Relaxed structures: Fm-3m AgBr(111) on F-43m GaAs(111)B

4 cells of AgBr(111) on 4 of GaAs(111)B, with [01-1] along [10-1]; the film is strained by −1.6% and −1.6% in the plane and +2.6% along its normal. The learned potential PET-MAD placed the film on the substrate, for up to three pairs of terminations. DFT then relaxed up to 6 Å on each side of the interface, with the rest of the substrate held and the rest of the film rigid, and the same atoms of each slab alone.

The interface (28 Ag, 28 As, 28 Br and 28 Ga atoms), relaxed in r2SCAN+rVV10:
112
Lattice="7.9899 0 0 -3.9949 6.9194 0 0 0 57.6" pbc="T T F"
As -0.003 0.291 6.645
Ga 3.992 2.481 6.561
As -1.746 3.308 6.643
As 1.741 3.31 6.641
Ga -2.154 5.673 6.561
Ga 2.153 5.671 6.557
As 0 6.915 6.705
Ga 0.002 0.004 9.126
Ga -1.991 3.454 9.126
Ga 1.993 3.455 9.123
Ga 0.003 6.918 9.2
As 1.993 1.155 9.99
As 6.001 1.155 9.991
As 0.002 4.604 9.99
As 3.996 4.611 9.98
Ga 1.998 1.153 12.427
Ga 5.992 1.153 12.427
Ga 0 4.613 12.427
Ga 3.995 4.613 12.427
As 0 2.307 13.242
As 3.995 2.307 13.242
As -1.998 5.766 13.242
As 1.998 5.766 13.242
Ga 0 2.307 15.689
Ga 3.995 2.307 15.689
Ga -1.998 5.766 15.689
Ga 1.998 5.766 15.689
As 0 0 16.504
As 3.995 0 16.504
As -1.997 3.46 16.504
As 1.997 3.46 16.504
Ga 0 0 18.951
Ga 3.995 0 18.951
Ga -1.997 3.46 18.951
Ga 1.997 3.46 18.951
As 1.998 1.153 19.766
As 5.992 1.153 19.766
As 0 4.613 19.766
As 3.995 4.613 19.766
Ga 1.998 1.153 22.213
Ga 5.992 1.153 22.213
Ga 0 4.613 22.213
Ga 3.995 4.613 22.213
As -0.003 2.308 22.855
As 3.988 2.316 23.061
As -2.008 5.768 23.062
As 2.012 5.758 23.119
Ga -0.033 2.328 25.205
Ga 3.963 2.278 25.542
Ga -1.988 5.811 25.544
Ga 1.911 5.82 25.647
As -1.963 3.442 26.228
As 0.006 0.128 26.336
As 1.894 3.396 26.333
As 3.939 0.034 26.427
Ga 0.569 1.984 27.967
Ag -1.597 3.252 28.695
Ag 3.999 0.028 28.89
Br 4.236 4.48 29.924
Br 1.789 1.291 30.075
Br 6.029 1.085 30.386
Br 0.082 4.651 30.389
Ag 2.37 5.577 31.73
Ag 3.968 2.406 31.828
Ag -2.095 5.776 31.821
Ag -0.029 2.355 32.057
Br 3.929 0.069 33.518
Br -0.004 0.011 33.595
Br -2.026 3.508 33.644
Br 2.016 3.509 33.594
Ag 1.996 1.186 35.275
Ag 5.991 1.186 35.275
Ag -0.001 4.646 35.275
Ag 3.994 4.646 35.275
Br -0.001 2.339 36.974
Br 3.994 2.339 36.974
Br -1.999 5.799 36.974
Br 1.996 5.799 36.974
Ag -0.001 0.033 38.674
Ag 3.994 0.033 38.674
Ag -1.999 3.492 38.674
Ag 1.996 3.492 38.674
Br 1.996 1.186 40.373
Br 5.991 1.186 40.373
Br -0.001 4.646 40.373
Br 3.994 4.646 40.373
Ag -0.001 2.339 42.072
Ag 3.994 2.339 42.072
Ag -1.999 5.799 42.072
Ag 1.996 5.799 42.072
Br -0.001 0.033 43.772
Br 3.994 0.033 43.772
Br -1.999 3.492 43.772
Br 1.996 3.492 43.772
Ag 1.996 1.186 45.471
Ag 5.991 1.186 45.471
Ag -0.001 4.646 45.471
Ag 3.994 4.646 45.471
Br 0.007 2.336 47.134
Br 2.005 5.796 47.134
Br 3.996 2.345 47.212
Br -1.997 5.805 47.212
Ag 0.013 0.022 48.868
Ag 2.01 3.481 48.868
Ag 3.975 0.039 49
Ag -2.017 3.499 49
Br 6.029 1.16 50.517
Br 0.037 4.619 50.517
Ag 3.857 2.396 50.807
Ag -2.136 5.856 50.807
Br 1.439 1.491 51.025
Br 3.436 4.951 51.025

The strained slab of Fm-3m AgBr(111) alone (28 Ag and 28 Br atoms), relaxed in r2SCAN+rVV10:
56
Lattice="7.9899 0 0 -3.9949 6.9194 0 0 0 35.84" pbc="T T F"
Br 6.959 1.199 6.917
Ag 5.757 3.249 7.733
Ag 4.736 0.507 8.013
Br 3.996 4.994 8.111
Br 2.276 1.38 8.241
Br 0.226 4.733 8.219
Ag -0.16 2.173 9.547
Ag -1.923 5.902 9.733
Ag 3.969 2.61 9.899
Ag 2.043 5.763 9.985
Br -0.032 0.123 11.484
Br -1.98 3.494 11.451
Br 3.989 0.061 11.592
Br 1.957 3.498 11.658
Ag 1.978 1.212 13.251
Ag 5.973 1.212 13.251
Ag -0.019 4.672 13.251
Ag 3.975 4.672 13.251
Br -0.019 2.365 14.95
Br 3.975 2.365 14.95
Br -2.017 5.825 14.95
Br 1.978 5.825 14.95
Ag -0.019 0.059 16.649
Ag 3.975 0.059 16.649
Ag -2.017 3.518 16.649
Ag 1.978 3.518 16.649
Br 1.978 1.212 18.349
Br 5.973 1.212 18.349
Br -0.019 4.672 18.349
Br 3.975 4.672 18.349
Ag -0.019 2.365 20.048
Ag 3.975 2.365 20.048
Ag -2.017 5.825 20.048
Ag 1.978 5.825 20.048
Br -0.019 0.059 21.747
Br 3.975 0.059 21.747
Br -2.017 3.518 21.747
Br 1.978 3.518 21.747
Ag 1.978 1.212 23.447
Ag 5.973 1.212 23.447
Ag -0.019 4.672 23.447
Ag 3.975 4.672 23.447
Br -0.011 2.362 25.11
Br 1.987 5.822 25.11
Br 3.978 2.371 25.188
Br -2.015 5.831 25.188
Ag -0.005 0.048 26.843
Ag 1.992 3.507 26.843
Ag 3.957 0.065 26.976
Ag -2.035 3.525 26.976
Br 6.011 1.186 28.493
Br 0.018 4.645 28.493
Ag 3.839 2.422 28.783
Ag -2.154 5.882 28.783
Br 1.421 1.517 29.001
Br 3.418 4.977 29.001

The interface (28 Ag, 28 As, 28 Br and 28 Ga atoms), relaxed in r2SCAN+rVV10:
112
Lattice="7.9899 0 0 -3.9949 6.9194 0 0 0 60.48" pbc="T T F"
Ga 2.153 5.671 7.049
As -0.003 0.291 7.136
Ga 3.992 2.481 7.053
As -1.746 3.308 7.135
As 1.741 3.31 7.133
Ga -2.154 5.673 7.053
As 0 6.915 7.196
Ga 0.002 0.004 9.618
Ga -1.991 3.454 9.618
Ga 1.993 3.455 9.615
Ga 0.003 6.918 9.692
As 1.993 1.155 10.482
As 6.001 1.155 10.483
As 0.002 4.604 10.482
As 3.996 4.611 10.472
Ga 1.998 1.153 12.919
Ga 5.992 1.153 12.919
Ga 0 4.613 12.919
Ga 3.995 4.613 12.919
As 0 2.307 13.734
As 3.995 2.307 13.734
As -1.998 5.766 13.734
As 1.998 5.766 13.734
Ga 0 2.307 16.181
Ga 3.995 2.307 16.181
Ga -1.998 5.766 16.181
Ga 1.998 5.766 16.181
As 0 0 16.996
As 3.995 0 16.996
As -1.997 3.46 16.996
As 1.997 3.46 16.996
Ga 0 0 19.443
Ga 3.995 0 19.443
Ga -1.997 3.46 19.443
Ga 1.997 3.46 19.443
As 1.998 1.153 20.258
As 5.992 1.153 20.258
As 0 4.613 20.258
As 3.995 4.613 20.258
Ga 1.998 1.153 22.704
Ga 5.992 1.153 22.704
Ga 0 4.613 22.704
Ga 3.995 4.613 22.704
As 3.996 2.301 23.483
As -2.004 5.762 23.499
As 1.998 5.775 23.488
As -0.003 2.301 23.592
Ga 4.026 2.248 25.935
Ga 2.02 5.865 25.943
Ga -2.018 5.761 25.952
Ga -0.052 2.273 26.139
As 2.026 3.518 26.631
As 5.927 3.473 26.84
As -0.021 6.885 26.785
As 4.019 6.869 26.892
Ga 2.833 3.772 28.91
Ag 5.456 3.612 29.349
Ag -0.244 6.83 29.286
Ag 3.989 6.211 29.431
Br 1.712 1.901 29.976
Br 5.989 1.048 30.178
Br -1.607 5.417 31.052
Ag 3.427 4.242 31.429
Br 4.562 2.469 33.143
Br 0.744 3.532 33.06
Br 3.419 6.397 33.123
Ag -1.008 1.923 34.482
Ag 2.422 1.928 34.598
Ag 5.05 4.924 34.62
Ag 1.099 5.587 34.655
Br 0.917 0.677 36.396
Br 4.912 0.677 36.396
Br -1.08 4.137 36.396
Br 2.915 4.137 36.396
Ag 0.917 2.983 38.096
Ag 4.912 2.983 38.096
Ag -1.08 6.443 38.096
Ag 2.915 6.443 38.096
Br 2.915 1.83 39.795
Br 6.91 1.83 39.795
Br 0.917 5.29 39.795
Br 4.912 5.29 39.795
Ag 0.917 0.677 41.494
Ag 4.912 0.677 41.494
Ag -1.08 4.137 41.494
Ag 2.915 4.137 41.494
Br 0.917 2.983 43.194
Br 4.912 2.983 43.194
Br -1.08 6.443 43.194
Br 2.915 6.443 43.194
Ag 2.915 1.83 44.893
Ag 6.91 1.83 44.893
Ag 0.917 5.29 44.893
Ag 4.912 5.29 44.893
Br 0.917 0.677 46.592
Br 4.912 0.677 46.592
Br -1.08 4.137 46.592
Br 2.915 4.137 46.592
Ag 0.915 3.122 48.309
Ag 4.91 3.122 48.309
Ag -1.077 6.308 48.327
Ag 2.918 6.308 48.327
Br 2.911 1.81 49.736
Br 6.906 1.81 49.736
Br -3.083 5.363 50.347
Br 0.911 5.363 50.347
Ag 0.917 0.758 51.623
Ag 4.912 0.758 51.623
Ag -1.06 3.75 51.82
Ag 2.935 3.75 51.82
Br 0.942 2.661 53.34
Br 4.937 2.661 53.34

The strained slab of Fm-3m AgBr(111) alone (28 Ag and 28 Br atoms), relaxed in r2SCAN+rVV10:
56
Lattice="7.9899 0 0 -3.9949 6.9194 0 0 0 38.4" pbc="T T F"
Br -0.376 2.326 7.298
Br 3.607 2.301 7.31
Ag 1.566 1.244 8.801
Ag 5.584 1.26 8.79
Ag -1.046 4.023 9.119
Ag 2.95 4.02 9.113
Br -1.298 6.31 10.421
Br 2.7 6.31 10.405
Br 0.896 2.94 11.014
Br 4.893 2.942 11.012
Ag 2.897 1.61 12.423
Ag 6.888 1.608 12.424
Ag 0.818 5.372 12.409
Ag 4.799 5.369 12.414
Br 0.882 0.635 14.158
Br 4.877 0.635 14.158
Br -1.116 4.094 14.158
Br 2.879 4.094 14.158
Ag 0.882 2.941 15.857
Ag 4.877 2.941 15.857
Ag -1.116 6.401 15.857
Ag 2.879 6.401 15.857
Br 2.879 1.788 17.556
Br 6.874 1.788 17.556
Br 0.882 5.248 17.556
Br 4.877 5.248 17.556
Ag 0.882 0.635 19.256
Ag 4.877 0.635 19.256
Ag -1.116 4.094 19.256
Ag 2.879 4.094 19.256
Br 0.882 2.941 20.955
Br 4.877 2.941 20.955
Br -1.116 6.401 20.955
Br 2.879 6.401 20.955
Ag 2.879 1.788 22.654
Ag 6.874 1.788 22.654
Ag 0.882 5.248 22.654
Ag 4.877 5.248 22.654
Br 0.882 0.635 24.354
Br 4.877 0.635 24.354
Br -1.116 4.094 24.354
Br 2.879 4.094 24.354
Ag 0.879 3.079 26.071
Ag 4.874 3.079 26.071
Ag -1.113 6.266 26.089
Ag 2.882 6.266 26.089
Br 2.876 1.768 27.497
Br 6.871 1.768 27.497
Br 0.876 5.321 28.109
Br 4.871 5.321 28.109
Ag 0.881 0.716 29.385
Ag 4.876 0.716 29.385
Ag -1.096 3.708 29.582
Ag 2.899 3.708 29.582
Br 0.906 2.619 31.102
Br 4.901 2.619 31.102

The interface (28 Ag, 28 As, 28 Br and 28 Ga atoms), relaxed in r2SCAN+rVV10:
112
Lattice="7.9899 0 0 -3.9949 6.9194 0 0 0 60.48" pbc="T T F"
As -2.003 5.761 7.074
Ga -2.003 3.704 8.632
Ga -3.782 6.794 8.64
Ga -0.223 6.79 8.643
As 5.984 1.148 9.161
Ga 1.994 3.463 9.516
As 1.994 1.129 9.78
As -0.03 4.619 9.781
As 4.017 4.624 9.784
Ga 5.992 1.155 11.878
Ga 1.997 1.166 12.202
Ga 0.011 4.606 12.202
Ga 3.985 4.607 12.205
As 0 2.307 12.936
As 3.995 2.307 12.936
As -1.998 5.766 12.936
As 1.998 5.766 12.936
Ga 0 2.307 15.383
Ga 3.995 2.307 15.383
Ga -1.998 5.766 15.383
Ga 1.998 5.766 15.383
As 0 0 16.198
As 3.995 0 16.198
As -1.997 3.46 16.198
As 1.997 3.46 16.198
Ga 0 0 18.644
Ga 3.995 0 18.644
Ga -1.997 3.46 18.644
Ga 1.997 3.46 18.644
As 1.998 1.153 19.46
As 5.992 1.153 19.46
As 0 4.613 19.46
As 3.995 4.613 19.46
Ga 1.998 1.153 21.906
Ga 5.992 1.153 21.906
Ga 0 4.613 21.906
Ga 3.995 4.613 21.906
As 0 2.307 22.722
As 3.995 2.307 22.722
As -1.998 5.766 22.722
As 1.998 5.766 22.722
Ga -0.014 2.259 25.165
Ga 3.979 2.298 25.182
Ga 1.995 5.746 25.177
Ga -2.021 5.75 25.177
As -1.98 3.436 26.025
As 1.948 3.435 26.025
As -0.012 6.879 25.958
As 3.98 6.889 25.971
Ga -0.009 0.048 28.404
Ga 3.974 0.248 28.375
Ga 2.367 2.942 28.396
Ga 5.585 2.935 28.39
As 3.967 4.586 29.206
As 1.989 0.872 29.583
As 5.978 0.865 29.569
Ag 5.765 3.847 30.935
Ag 2.169 3.93 30.931
Br 0.018 2.784 32.053
Br 3.979 2.385 32.603
Br -2.02 5.987 32.601
Br 2.068 6.03 32.625
Ag 1.877 1.361 34.15
Ag 0.01 4.847 34.145
Ag 6.046 1.373 34.183
Ag 4.002 4.756 34.185
Br -0.014 0.203 35.871
Br 3.973 0.183 35.928
Br -1.98 3.616 35.855
Br 1.958 3.615 35.855
Ag -0.02 2.486 37.56
Ag 3.975 2.486 37.56
Ag -2.017 5.946 37.56
Ag 1.978 5.946 37.56
Br 1.978 1.333 39.26
Br 5.973 1.333 39.26
Br -0.02 4.792 39.26
Br 3.975 4.792 39.26
Ag -0.02 0.179 40.959
Ag 3.975 0.179 40.959
Ag -2.017 3.639 40.959
Ag 1.978 3.639 40.959
Br -0.02 2.486 42.658
Br 3.975 2.486 42.658
Br -2.017 5.946 42.658
Br 1.978 5.946 42.658
Ag 1.978 1.333 44.358
Ag 5.973 1.333 44.358
Ag -0.02 4.792 44.358
Ag 3.975 4.792 44.358
Br -0.02 0.179 46.057
Br 3.975 0.179 46.057
Br -2.017 3.639 46.057
Br 1.978 3.639 46.057
Ag -0.02 2.486 47.756
Ag 3.975 2.486 47.756
Ag -2.017 5.946 47.756
Ag 1.978 5.946 47.756
Br 1.979 1.323 49.42
Br 5.974 1.323 49.42
Br -0.013 4.793 49.498
Br 3.982 4.793 49.498
Ag -0.022 0.162 51.153
Ag 3.973 0.162 51.153
Ag -2.021 3.658 51.285
Ag 1.974 3.658 51.285
Br -0.023 2.44 52.802
Br 3.972 2.44 52.802
Ag -0.039 4.94 53.092
Ag 3.956 4.94 53.092
Br -2.031 6.581 53.31
Br 1.964 6.581 53.31
